Relaxed point defects in Mg2RhB6 (Pbam)

Each is one defect in a periodic cell, named by the atoms that it adds and removes. Nearby atoms may have rearranged, and its site needn't be the most stable one. Unless it was free, the lattice is the bulk crystal's, which may come from another functional.

One Mg vacancy (B72Mg23Rh12), relaxed in r2SCAN:
107
Lattice="-8.8338 0 -3.4304 -8.8338 0 -13.7214 0 -11.069 0" pbc="T T T"
B -13.74 -10.353 -15.439
B -15.506 -10.185 -15.438
B -15.863 -8.417 -15.436
B -14.417 -7.533 -15.424
B -14.076 -5.814 -15.406
B -15.416 -4.661 -15.431
B -15.053 -2.886 -15.434
B -13.42 -2.344 -15.437
B -16.508 -1.996 -15.438
Mg -11.698 -10.109 -13.72
Rh -14.495 -9.08 -13.718
Rh -10.085 -7.532 -13.722
Mg -12.754 -6.955 -13.722
Mg -10.319 -4.62 -13.722
Mg -13.738 -4.117 -13.722
Rh -11.995 -2.003 -13.723
Mg -9.314 -1.42 -13.721
Mg -14.796 -0.945 -13.722
B -9.651 -10.787 -12.009
B -13.738 -10.358 -12.006
B -9.989 -9.065 -12.008
B -13.078 -8.731 -12.005
B -11.447 -8.182 -12.004
B -8.655 -7.864 -12.01
B -11.088 -6.414 -12.004
B -9.313 -6.254 -12.009
B -14.072 -5.813 -12.006
B -12.427 -5.258 -12.005
B -8.336 -4.824 -12.012
B -12.091 -3.538 -12.009
B -8.998 -3.193 -12.007
B -10.632 -2.649 -12.009
B -13.417 -2.343 -12.007
B -10.991 -0.876 -12.007
B -12.756 -0.72 -12.006
B -8.011 -0.274 -12.009
Mg -7.289 -6.484 -10.394
Mg -11.707 -10.115 -10.291
Mg -8.342 -9.641 -10.296
Rh -10.093 -7.54 -10.288
Mg -12.763 -6.955 -10.29
Mg -10.364 -4.598 -10.299
Rh -7.582 -3.524 -10.288
Rh -11.996 -2.005 -10.29
Mg -9.321 -1.417 -10.292
B -9.657 -10.789 -8.577
B -6.674 -10.195 -8.576
B -9.992 -9.07 -8.577
B -7.03 -8.419 -8.576
B -11.454 -8.18 -8.576
B -8.661 -7.873 -8.576
B -5.574 -7.536 -8.576
B -11.096 -6.414 -8.571
B -9.325 -6.252 -8.574
B -8.344 -4.819 -8.575
B -6.579 -4.658 -8.576
B -12.097 -3.538 -8.568
B -9.005 -3.189 -8.575
B -6.219 -2.884 -8.577
B -10.639 -2.651 -8.574
B -7.68 -1.995 -8.575
B -10.995 -0.878 -8.576
B -8.015 -0.275 -8.576
Mg -8.344 -9.641 -6.856
Rh -5.664 -9.081 -6.864
Rh -10.094 -7.543 -6.863
Mg -10.381 -4.601 -6.852
Mg -4.908 -4.116 -6.86
Rh -7.583 -3.524 -6.863
Mg -9.322 -1.416 -6.86
Mg -5.964 -0.946 -6.86
Mg -7.292 -6.484 -6.758
B -4.25 -8.729 -5.15
B -5.585 -7.534 -5.159
B -5.247 -5.814 -5.177
B -6.585 -4.661 -5.151
B -9.654 -10.786 -5.141
B -4.909 -10.354 -5.144
B -6.675 -10.185 -5.144
B -7.032 -8.418 -5.145
B -8.657 -7.864 -5.141
B -9.318 -6.253 -5.145
B -3.605 -5.26 -5.146
B -8.339 -4.824 -5.14
B -9.001 -3.193 -5.146
B -6.222 -2.886 -5.149
B -4.587 -2.345 -5.144
B -7.676 -1.995 -5.144
B -3.927 -0.718 -5.145
B -8.014 -0.274 -5.142
Mg -2.884 -10.109 -3.432
Mg -8.33 -9.604 -3.43
Rh -5.668 -9.056 -3.43
Mg -3.964 -6.947 -3.431
Mg -4.931 -4.146 -3.431
Rh -7.576 -3.543 -3.431
Rh -3.164 -2.001 -3.43
Mg -5.97 -0.944 -3.43
B -1.158 -9.065 -1.713
B -4.247 -8.728 -1.712
B -2.618 -8.178 -1.717
B -2.256 -6.415 -1.723
B -3.601 -5.259 -1.716
B -3.259 -3.537 -1.72
B -1.801 -2.65 -1.715
B -2.16 -0.876 -1.714
B -3.925 -0.716 -1.716
